Relaxed structures: GaAs/In0.3125Al0.125Ga0.5625As0.5625P0.4375 on GaAs(001)

Each layer is strained to the substrate's lattice, and an alloy is one quasirandom cell.

Bulk In0.3125Al0.125Ga0.5625As0.5625P0.4375, strained in its (001) plane (2 Al, 9 As, 9 Ga, 5 In and 7 P atoms), relaxed in r2SCAN+rVV10:
32
Lattice="7.9917 0 0 0 7.9917 0 0 0 11.4724" pbc="T T T"
Al 4.031 4.022 0.682
In 7.953 3.962 0.705
Ga 3.987 7.98 0.724
In 0.019 0.035 0.752
P 2.115 0.068 2.141
As 2.097 3.923 2.159
As 5.887 7.979 2.249
As 5.891 4.02 2.28
Ga 2.061 1.932 3.566
Ga 5.945 1.986 3.621
In 2.032 6.05 3.661
Ga 5.944 6.02 3.731
As 0.009 1.894 4.934
As 3.997 1.983 5.065
P 7.906 6.102 5.056
P 4.064 6.001 5.172
In 0.008 4.004 6.458
Ga 3.986 4.004 6.451
Ga 4.016 7.976 6.485
Ga 7.953 7.982 6.485
P 2.011 0.063 7.762
P 2.114 3.917 7.849
P 5.962 7.983 7.867
As 5.878 4.008 7.966
Ga 5.944 1.926 9.243
Ga 2.064 1.969 9.182
In 2.094 6.01 9.264
Al 5.896 6.069 9.312
As 0.016 1.98 10.519
As 7.907 6.013 10.636
As 4 1.975 10.735
P 4.081 6.024 10.847

A superlattice of the two layers (3 Al, 38 As, 37 Ga, 8 In and 10 P atoms), relaxed in r2SCAN:
96
Lattice="7.9917 0 0 0 7.9917 0 0 0 34.1628" pbc="T T T"
Ga 4.004 4.022 0.744
Ga 7.987 4.012 0.695
Ga 7.978 7.961 0.696
Ga 4.013 7.957 0.756
As 1.988 4.009 2.121
As 6.008 3.986 2.138
As 1.985 7.974 2.12
As 6.01 0.003 2.151
Ga 1.992 1.995 3.52
Ga 1.991 5.993 3.547
Ga 6.003 5.989 3.545
Ga 6.001 1.997 3.551
As 3.989 1.997 4.942
As 3.997 5.991 4.948
As 0.008 1.998 4.951
As 0.001 5.991 4.96
Ga 0.003 0.001 6.36
Ga 3.995 0 6.357
Ga 0.003 3.993 6.362
Ga 3.994 3.993 6.359
As 1.997 0 7.77
As 5.997 0.002 7.766
As 1.997 3.994 7.77
As 5.997 3.993 7.767
Ga 1.994 1.998 9.18
Ga 5.999 1.998 9.179
Ga 1.993 5.993 9.176
Ga 5.999 5.994 9.175
As 0 1.999 10.602
As 3.997 1.999 10.574
As 0.001 5.994 10.6
As 3.995 5.993 10.569
Ga 0.003 0 12.018
Ga -0.001 3.997 12.02
Ga 3.997 3.999 11.975
Ga 3.993 7.99 11.971
As 2.025 0.004 13.409
As 2.024 3.996 13.406
As 5.968 4.004 13.409
As 5.967 7.989 13.395
Ga 2.044 2.002 14.825
Ga 5.95 1.993 14.801
Ga 2.037 5.994 14.815
Ga 5.952 6.005 14.822
As 7.979 1.994 16.12
As 0.003 6.005 16.134
As 4.014 2.007 16.305
As 3.989 5.996 16.312
Ga 3.976 0.009 17.739
Al 4.011 4 17.748
In 7.959 3.995 17.742
In 0.015 0.011 17.766
P 2.108 0.077 19.162
As 2.085 3.922 19.216
As 5.893 4.038 19.308
As 5.882 7.968 19.259
Ga 2.052 1.929 20.603
Ga 5.947 1.985 20.629
In 2.032 6.061 20.689
Ga 5.937 6.027 20.762
As -0.001 1.893 21.96
As 4.002 1.983 22.081
P 7.903 6.108 22.078
P 4.061 6.006 22.2
In 0.005 4.007 23.477
Ga 3.987 4.005 23.469
Ga 4.016 7.981 23.505
Ga 7.95 7.984 23.507
P 2.01 0.066 24.777
P 2.114 3.919 24.864
P 5.96 7.984 24.884
As 5.876 4.01 24.985
Ga 2.066 1.969 26.193
Ga 5.943 1.924 26.255
In 2.094 6.013 26.277
Al 5.895 6.073 26.324
As 0.017 1.976 27.522
As 7.905 6.017 27.643
As 4.001 1.966 27.745
P 4.083 6.033 27.859
Al 4.035 4.02 29.141
In 0.024 0.038 29.23
In 7.949 3.958 29.169
Ga 3.989 7.983 29.224
P 2.107 0.065 30.638
As 2.103 3.917 30.601
As 5.886 4.007 30.735
As 5.906 7.984 30.744
Ga 2.052 1.954 32.034
Ga 5.955 1.999 32.11
In 2.025 6.017 32.123
Ga 5.964 5.995 32.186
As 0.022 1.989 33.439
As 3.984 1.988 33.535
P 7.909 5.99 33.537
P 4.077 5.993 33.603
